Relaxed crystal structures

La2RhO4 (I4/mmm), relaxed in r2SCAN:
{"group": "I4/mmm", "cell": {"a": 3.992, "c": 12.701}, "sites": [["La", "4e", 0, 0, 0.3631], ["Rh", "2a", 0, 0, 0], ["O", "4c", 0, 0.5, 0], ["O", "4e", 0, 0, 0.1863]]}
